Relaxed surfaces of Nd5Zn4I (P4/mmm)

Miller indices refer to the conventional cell with roughly a = 3.7 Å, c = 18.6 Å. A slab's termination, or an adsorbate's site, needn't be the most stable one. Unless it was free, the lattice is the bulk crystal's, which may come from another functional.

A (211) slab (7 I, 35 Nd and 28 Zn atoms, net moment 8.1 μB), relaxed in r2SCAN+rVV10 with the first 26 atoms held:
70
Lattice="8.2258 0 0 -3.2903 19.1234 0 0 0 27.2573" pbc="T T F"
Nd 6.581 0.425 11.655
I 0.823 9.986 11.655
Zn 0.823 5.903 12.007
Nd 3.29 15.973 11.963
Zn 0.823 2.309 12.317
Nd 3.29 12.409 12.271
Zn -2.468 17.805 12.631
Nd 3.29 7.705 12.677
Zn 5.758 14.211 12.941
Nd 3.29 4.141 12.985
Nd 3.29 0.566 13.294
I 5.758 10.128 13.294
Zn 5.758 6.045 13.646
Nd 0 16.115 13.602
Nd 0 12.551 13.91
Zn 5.758 2.451 13.956
Nd 0 7.847 14.316
Zn 2.468 17.946 14.27
Nd 0 4.282 14.624
Zn 2.468 14.352 14.58
Nd 0 0.708 14.933
I 2.468 10.269 14.933
Nd 4.935 16.256 15.241
Zn 2.468 6.187 15.285
Nd 4.935 12.692 15.549
Zn 2.468 2.592 15.596
I -0.342 9.931 7.83
Nd 5.513 7.446 8.106
Nd 5.219 3.844 8.185
Nd 5.185 0.207 8.555
Nd 1.828 15.716 8.739
Zn -0.71 5.569 9.093
Nd 1.744 12.178 9.158
Zn 7.439 2.162 9.269
Nd 1.571 7.555 9.442
Zn 4.134 17.494 9.486
Nd 1.716 3.915 9.743
I 4.106 9.914 9.665
Zn 4.108 14.027 9.771
Nd 1.664 0.297 10.068
Zn 4.13 5.801 10.276
Nd -1.642 15.793 10.325
Zn 4.132 2.205 10.563
Nd -1.732 12.177 10.629
Zn 0.797 17.64 10.878
Zn 0.76 14.12 11.222
Nd 6.628 7.641 11.257
Nd 6.556 4.034 11.503
Zn -0.819 18.102 15.881
Nd 5.033 8.125 16.049
Nd 4.923 4.509 16.201
Zn -0.802 14.518 16.195
Nd 4.918 0.87 16.577
Zn -0.865 6.218 16.919
Nd 1.608 16.388 16.877
I -0.737 10.311 17.126
Zn 7.259 2.787 17.241
Nd 1.666 12.774 17.16
Nd 1.73 8.046 17.475
Zn 3.975 18.225 17.537
Zn 3.993 14.774 17.792
Nd 1.606 4.506 17.879
Nd 1.648 0.99 18.063
Zn 4.155 6.245 18.403
I 3.812 10.605 18.541
Nd -1.708 16.621 18.479
Nd -1.773 13.116 18.648
Zn 4.32 2.965 18.66
Zn 0.984 18.392 19.019
Zn 0.737 14.772 19.234

A (203) slab (6 I, 30 Nd and 24 Zn atoms, net moment 5.8 μB), relaxed in r2SCAN+rVV10 with the first 26 atoms held:
60
Lattice="3.6787 0 0 0 39.671 0 0 0 27.8571" pbc="T T F"
Nd 0 33.154 11.805
I 1.839 26.939 11.92
Nd 0 20.724 12.035
Zn 1.839 15.016 12.297
Zn 1.839 2.656 12.547
Nd 0 9.371 12.577
Nd 0 36.601 12.804
Nd 0 24.16 13.03
Zn 1.839 30.875 13.06
Zn 1.839 18.514 13.31
Nd 0 12.807 13.572
I 1.839 6.592 13.687
Nd 0 0.376 13.802
Zn 1.839 34.34 14.064
Zn 1.839 21.979 14.314
Nd 0 28.695 14.344
Nd 0 16.254 14.57
Nd 0 3.813 14.797
Zn 1.839 10.528 14.827
Zn 1.839 37.838 15.077
Nd 0 32.131 15.339
I 1.839 25.916 15.454
Nd 0 19.7 15.568
Zn 1.839 13.993 15.83
Zn 1.839 1.632 16.08
Nd 0 8.348 16.11
Zn 1.839 12.465 8.005
Zn 1.839 15.938 8.828
Nd 0 10.347 9.24
Zn 1.839 31.809 9.744
I 1.839 7.448 9.863
Zn 1.839 19.661 9.884
Nd 0 13.817 10.048
Nd 0 1.333 10.465
Zn 1.839 35.319 10.607
Zn 1.839 22.764 10.847
Nd 0 17.309 10.988
Nd 0 29.694 10.979
Nd 0 4.947 11.396
Zn 1.839 11.522 11.356
Zn 1.839 38.826 11.592
Nd 0 35.554 16.244
Nd 0 23.291 16.36
Zn 1.839 29.718 16.706
Zn 1.839 17.551 16.924
Nd 0 11.808 16.973
Nd 0 39.066 17.357
I 1.839 5.772 17.544
Zn 1.839 33.283 17.647
Zn 1.839 21.284 17.828
Nd 0 15.362 17.939
Nd 0 27.299 17.862
Nd 0 2.899 18.145
Zn 1.839 36.803 18.43
Nd 0 31.056 18.719
Nd 0 19.109 18.926
Zn 1.839 0.836 19.414
Nd 0 23.071 19.519
Nd 0 34.684 19.62
I 1.839 25.8 20.122

A (102) slab (4 I, 20 Nd and 16 Zn atoms, net moment 3.9 μB), relaxed in r2SCAN+rVV10 with the first 17 atoms held:
40
Lattice="3.6787 0 0 0 20.4237 0 0 0 29.726" pbc="T T F"
Nd 0 8.439 12.282
Zn 1.839 14.087 12.491
Nd 0 19.795 12.724
I 1.839 5.574 13.147
Nd 0 11.776 13.57
Zn 1.839 17.484 13.803
Nd 0 2.709 14.013
Zn 1.839 9.397 14.623
Nd 0 15.123 14.863
Zn 1.839 0.426 15.103
Nd 0 7.113 15.713
Zn 1.839 12.762 15.923
Nd 0 18.47 16.156
I 1.839 4.249 16.579
Nd 0 10.451 17.002
Zn 1.839 16.159 17.235
Nd 0 1.384 17.444
Zn 1.839 11.877 7.922
Nd 0 17.557 8.227
Nd 0 9.69 9.013
Zn 1.839 15.357 9.238
Nd 0 0.659 9.372
I 1.839 6.759 9.41
Nd 0 13.043 10.106
Zn 1.839 18.82 10.323
Nd 0 4.144 10.725
Zn 1.839 10.693 11.212
Nd 0 16.45 11.527
Zn 1.839 1.771 11.568
Zn 1.839 8.013 18.153
Nd 0 13.806 18.253
Zn 1.839 19.449 18.532
Nd 0 5.688 18.994
Zn 1.839 11.605 19.388
Nd 0 17.013 19.694
I 1.839 3.012 20.279
Nd 0 9.305 20.267
Zn 1.839 14.552 20.551
Nd 0 0.088 20.697
Zn 1.839 18.39 21.785

A (205) slab (7 I, 35 Nd and 28 Zn atoms, net moment 6.2 μB), relaxed in r2SCAN+rVV10 with the first 27 atoms held:
70
Lattice="3.6787 0 0 0 42.3121 0 0 0 28.5217" pbc="T T F"
Nd 0 7.507 11.974
Zn 1.839 21.247 12.479
I 1.839 4.581 12.604
Zn 1.839 13.12 12.641
Zn 1.839 38.355 12.568
Zn 1.839 30.227 12.729
Nd 0 1.656 13.235
Nd 0 18.79 13.336
Nd 0 35.915 13.433
Nd 0 10.728 13.529
Nd 0 27.863 13.631
Zn 1.839 41.604 14.136
Zn 1.839 16.399 14.224
I 1.839 24.938 14.261
Zn 1.839 33.476 14.298
Zn 1.839 8.272 14.386
Nd 0 22.012 14.891
Nd 0 39.147 14.992
Nd 0 13.96 15.089
Nd 0 31.085 15.186
Nd 0 5.908 15.287
Zn 1.839 19.648 15.792
I 1.839 2.982 15.917
Zn 1.839 36.756 15.881
Zn 1.839 11.52 15.954
Zn 1.839 28.628 16.042
Nd 0 0.056 16.548
Zn 1.839 11.268 7.919
Nd 0 42.182 8.579
Nd 0 9.08 8.842
I 1.839 6.133 9.034
Zn 1.839 15.054 9.509
Zn 1.839 39.933 9.464
Zn 1.839 31.622 9.571
Nd 0 3.348 10.075
Nd 0 12.482 10.106
Nd 0 20.199 10.217
Nd 0 37.5 10.193
Nd 0 29.361 10.489
I 1.839 26.408 10.639
Zn 1.839 0.954 10.752
Zn 1.839 17.815 10.866
Zn 1.839 35.061 11.025
Zn 1.839 9.972 11.073
Nd 0 23.657 11.724
Nd 0 32.68 11.822
Nd 0 40.773 11.801
Nd 0 15.548 11.859
Nd 0 34.317 16.639
Nd 0 9.105 16.712
Nd 0 17.201 16.681
Nd 0 26.19 16.793
Zn 1.839 40.036 17.426
Zn 1.839 14.821 17.464
Zn 1.839 31.859 17.663
Zn 1.839 6.626 17.762
I 1.839 23.45 17.878
Nd 0 20.521 18.043
Nd 0 12.385 18.315
Nd 0 37.595 18.34
Nd 0 29.508 18.367
Nd 0 4.23 18.453
Zn 1.839 18.251 18.941
Zn 1.839 9.956 19.047
Zn 1.839 35.226 19.021
I 1.839 1.489 19.541
Nd 0 40.844 19.692
Nd 0 32.944 19.843
Nd 0 7.708 19.939
Zn 1.839 38.562 20.606

A (213) slab (7 I, 35 Nd and 28 Zn atoms, net moment 4.9 μB), relaxed in r2SCAN+rVV10:
70
Lattice="8.2258 0 0 -1.6452 19.6814 0 0 0 26.4611" pbc="T T F"
I 4.973 10.831 7.801
Zn 7.48 5.917 8.046
Nd -1.243 16.438 8.03
Nd 5.008 0.575 8.619
Nd 1.754 7.491 8.552
Zn 1.049 18.117 8.723
Zn 7.544 2.219 8.976
Nd 7.131 12.911 9.019
Nd 1.852 4.213 9.128
I 1.161 10.58 9.217
Zn 1.029 14.979 9.445
Nd 3.52 16.664 9.368
Zn 5.849 18.782 9.472
Zn 4.327 6.279 9.62
Nd 6.567 8.368 9.667
Nd 3.292 13.019 10.036
Nd 1.693 0.818 10.232
Zn 4.209 2.834 10.56
Nd 6.673 4.619 10.567
Zn 5.745 15.022 10.557
Zn 0.603 6.734 11.147
Nd -0.197 17.039 11.265
Zn 2.459 18.866 11.278
Nd 3.236 8.683 11.402
I 5.958 11.064 11.531
Nd 6.655 1.147 11.737
Zn 0.86 3.263 11.945
Zn 2.555 15.472 11.984
Nd 0.113 13.611 12.175
Nd 3.168 5.308 12.337
Zn 5.863 7.042 12.333
Nd 5.031 17.52 12.499
Nd 0.03 8.979 13.136
Nd 3.29 1.65 13.231
I 2.468 11.491 13.231
Zn -0.717 19.378 13.178
Zn 5.653 3.604 13.283
Nd 4.906 14.003 13.325
Nd -0.095 5.462 13.962
Zn -0.928 15.94 14.129
Nd 1.768 17.674 14.124
Nd 4.822 9.371 14.286
Zn 5.721 0.037 14.516
Zn 2.381 7.51 14.478
Nd -0.074 2.153 14.724
I 7.203 11.918 14.93
Nd 1.699 14.299 15.06
Zn 2.476 4.116 15.183
Nd 5.132 5.943 15.196
Zn 4.333 16.248 15.314
Zn 2.372 0.466 15.901
Zn 7.417 7.96 15.905
Nd 6.488 18.363 15.895
Nd 4.887 2.483 16.229
Nd 1.643 9.963 16.425
Nd 6.594 14.614 16.794
Zn 0.608 16.702 16.841
Zn 7.313 4.2 16.989
Zn 3.906 8.003 17.016
Nd 1.416 6.318 17.093
I 3.774 12.402 17.244
Nd 3.084 18.769 17.333
Nd 6.03 10.071 17.442
Zn 7.263 1.081 17.485
Zn 3.886 4.864 17.738
Nd 1.573 2.725 17.842
Nd 3.181 15.491 17.909
Nd 6.179 6.543 18.432
Zn 5.682 17.065 18.415
I -0.038 12.151 18.66

A (212) slab (7 I, 35 Nd and 28 Zn atoms, net moment 9.2 μB), relaxed in r2SCAN+rVV10 with the first 30 atoms held:
70
Lattice="8.2258 0 0 1.6452 19.3345 0 0 0 28.2007" pbc="T T F"
Nd 1.645 17.199 11.726
I 7.403 11.207 11.926
Nd 4.935 5.216 12.126
Zn 4.113 19.08 12.236
Nd 1.645 13.673 12.335
Zn 7.403 7.169 12.623
Nd 4.935 1.68 12.737
Zn 4.113 15.525 12.85
Nd 1.645 9.021 13.138
Zn 7.403 3.614 13.237
Nd 6.581 17.479 13.347
I 4.113 11.487 13.547
Nd 1.645 5.496 13.747
Zn 7.403 0.026 13.857
Nd 6.581 13.953 13.956
Zn 4.113 7.449 14.245
Nd 1.645 1.96 14.358
Zn 9.048 15.805 14.471
Nd 6.581 9.301 14.76
Zn 4.113 3.894 14.859
Nd 3.29 17.759 14.968
I 9.048 11.767 15.168
Nd 6.581 5.776 15.368
Zn 4.113 0.306 15.478
Nd 3.29 14.233 15.577
Zn 0.823 7.729 15.866
Nd 6.581 2.24 15.979
Zn 5.758 16.085 16.092
Nd 3.29 9.581 16.381
Zn 0.823 4.174 16.48
Zn 1.089 6.502 8.033
I 5.937 10.585 8.424
Zn 0.777 2.745 8.518
Nd 3.518 8.264 8.591
Nd 3.36 4.627 8.927
Zn 2.38 18.536 9.165
Nd 3.299 1.144 9.641
Zn 5.835 6.551 9.588
Zn 2.509 15.16 9.751
Nd 8.175 8.583 9.91
I 2.445 11.057 10.041
Zn 5.857 3.094 10.056
Nd 4.988 16.916 10.174
Nd 8.275 4.983 10.456
Zn 7.498 18.783 10.626
Nd 5 13.331 10.725
Zn 2.464 6.891 11.026
Nd 8.237 1.417 11.098
Zn 7.465 15.311 11.252
Zn 2.461 3.335 11.62
Nd 4.98 8.873 11.655
Nd 8.2 17.992 16.472
Nd 3.223 6.052 16.986
Zn 0.805 0.578 17.147
Nd 8.168 14.37 17.092
Zn 5.659 7.835 17.354
I 5.431 12.01 17.455
Nd 3.266 2.504 17.55
Zn 2.451 16.372 17.654
Nd 7.902 9.754 17.79
Zn 5.72 4.451 17.947
Nd 4.914 18.318 18.225
Zn 5.746 0.834 18.543
Nd 8.029 6.304 18.504
Nd 4.942 14.916 18.754
Nd 8.044 2.774 19.021
Zn 7.428 16.581 19.1
I 1.423 11.998 19.29
Nd 9.639 18.536 19.655
Nd 1.545 15.062 20.08

A (212) slab (7 I, 35 Nd and 28 Zn atoms, net moment 7.4 μB), relaxed in r2SCAN+rVV10 with the first 30 atoms held:
70
Lattice="8.2258 0 0 1.6452 19.3345 0 0 0 28.2007" pbc="T T F"
Zn 2.468 18.52 11.721
Nd 8.226 13.113 11.82
Zn 5.758 6.609 12.109
Nd 3.29 1.12 12.222
Zn 2.468 14.965 12.335
Nd 8.226 8.461 12.623
Zn 5.758 3.054 12.722
Nd 4.935 16.919 12.832
I 2.468 10.927 13.032
Nd 8.226 4.936 13.232
Zn 7.403 18.8 13.342
Nd 4.935 13.393 13.441
Zn 2.468 6.889 13.73
Nd 8.226 1.4 13.843
Zn 7.403 15.245 13.956
Nd 4.935 8.741 14.245
Zn 2.468 3.334 14.344
Nd 1.645 17.199 14.454
I 7.403 11.207 14.653
Nd 4.935 5.216 14.853
Zn 4.113 19.08 14.963
Nd 1.645 13.673 15.062
Zn 7.403 7.169 15.351
Nd 4.935 1.68 15.464
Zn 4.113 15.525 15.577
Nd 1.645 9.021 15.866
Zn 7.403 3.614 15.965
Nd 6.581 17.479 16.075
I 4.113 11.487 16.275
Nd 1.645 5.496 16.475
I 4.582 10.447 7.685
Nd 2.124 8.359 8.388
Nd 1.885 4.404 8.555
I 8.99 11.335 9.045
Nd 1.849 0.633 9.156
Zn 4.134 6.244 9.254
Nd 6.493 8.138 9.307
Zn 4.087 2.648 9.675
Nd 3.427 16.292 9.767
Nd 6.59 4.527 10.022
Nd 3.553 12.53 10.166
Zn 5.732 18.227 10.206
Zn 0.808 6.548 10.4
Nd 6.571 0.87 10.654
Zn 5.739 14.712 10.828
Zn 0.807 2.802 10.96
Nd 8.204 16.63 11.225
Nd 3.45 8.337 11.337
I 5.911 10.626 11.372
Nd 3.239 4.699 11.761
Zn 7.43 0.005 16.556
Nd 6.592 13.894 16.571
Zn 4.02 7.341 16.977
Nd 1.629 1.957 17.101
Zn 9.073 15.841 17.118
Nd 6.544 9.197 17.325
Zn 4.023 3.859 17.56
Nd 3.321 17.736 17.708
Nd 6.531 5.709 18.055
Zn 4.015 0.372 18.178
Nd 3.256 14.19 18.169
Zn 0.77 7.513 18.427
I 8.535 11.636 18.504
Nd 6.624 2.186 18.569
Zn 5.65 15.986 18.712
Zn 0.931 4.186 19.048
Nd 8.181 18.067 19.263
Zn 0.948 0.558 19.678
Nd 8.197 14.67 19.655
Zn 2.457 16.329 20.18

A (100) slab (3 I, 15 Nd and 12 Zn atoms, net moment 4.3 μB), relaxed in r2SCAN+rVV10 with the first 10 atoms held:
30
Lattice="3.6787 0 0 0 19.0525 0 0 0 24.7167" pbc="T T F"
Zn 1.839 1.821 11.439
Zn 1.839 5.428 11.439
I 1.839 9.526 11.439
Zn 1.839 13.624 11.439
Zn 1.839 17.232 11.439
Nd 0 0 13.278
Nd 0 3.588 13.278
Nd 0 7.165 13.278
Nd 0 11.887 13.278
Nd 0 15.464 13.278
I 1.839 9.526 7.713
Zn 1.839 2.113 7.837
Zn 1.839 16.939 7.837
Zn 1.839 5.163 7.899
Zn 1.839 13.889 7.899
Nd 0 0 9.533
Nd 0 7.264 9.466
Nd 0 11.789 9.466
Nd 0 3.607 9.668
Nd 0 15.445 9.668
Zn 1.839 1.801 15.125
Zn 1.839 5.34 15.109
Zn 1.839 13.712 15.109
Zn 1.839 17.252 15.125
I 1.839 9.526 15.501
Nd 0 7.028 16.733
Nd 0 12.024 16.733
Nd 0 0 16.798
Nd 0 3.558 16.842
Nd 0 15.494 16.842

A (205) slab (7 I, 35 Nd and 28 Zn atoms, net moment 3.6 μB), relaxed in r2SCAN+rVV10 with the first 25 atoms held:
70
Lattice="3.6787 0 0 0 42.3121 0 0 0 27.0138" pbc="T T F"
Zn 1.839 24.445 11.873
I 1.839 7.779 11.998
Zn 1.839 16.318 12.035
Zn 1.839 41.553 11.961
Zn 1.839 33.426 12.123
Nd 0 4.854 12.628
Nd 0 21.989 12.729
Nd 0 39.114 12.826
Nd 0 13.927 12.923
Nd 0 31.062 13.024
Zn 1.839 2.49 13.529
Zn 1.839 19.597 13.618
I 1.839 28.136 13.654
Zn 1.839 36.674 13.691
Zn 1.839 11.47 13.779
Nd 0 25.21 14.284
Nd 0 0.033 14.386
Nd 0 17.158 14.482
Nd 0 34.283 14.579
Nd 0 9.106 14.681
Zn 1.839 22.846 15.186
I 1.839 6.18 15.311
Zn 1.839 14.719 15.347
Zn 1.839 39.954 15.274
Zn 1.839 31.827 15.436
I 1.839 8.762 7.817
Nd 0 3.055 7.932
Nd 0 19.979 8.11
Nd 0 37.102 8.17
Nd 0 11.49 8.508
Zn 1.839 25.877 8.709
Zn 1.839 0.853 8.862
Zn 1.839 17.753 9.058
Zn 1.839 34.868 9.121
Nd 0 6.532 9.469
Nd 0 23.559 9.487
Nd 0 40.708 9.556
Nd 0 15.272 9.658
Nd 0 32.55 9.833
I 1.839 29.689 10.044
Zn 1.839 4.105 10.111
Zn 1.839 21.119 10.243
Zn 1.839 38.284 10.285
Zn 1.839 12.829 10.475
Nd 0 26.833 11.005
Nd 0 1.637 11.177
Nd 0 18.729 11.328
Nd 0 35.88 11.399
Nd 0 10.501 11.609
Nd 0 3.423 15.748
Nd 0 20.36 16.124
Nd 0 37.562 16.137
Nd 0 12.311 16.203
Nd 0 29.441 16.331
Zn 1.839 1.043 16.831
Zn 1.839 17.942 16.889
Zn 1.839 35.245 16.965
Zn 1.839 9.966 17.168
I 1.839 26.521 17.187
Nd 0 23.658 17.443
Nd 0 40.868 17.643
Nd 0 15.446 17.697
Nd 0 7.531 17.794
Nd 0 32.763 17.818
Zn 1.839 21.397 18.371
Zn 1.839 38.285 18.417
Zn 1.839 12.846 18.504
Zn 1.839 30.468 18.563
Nd 0 2.311 18.832
I 1.839 5.124 19.321
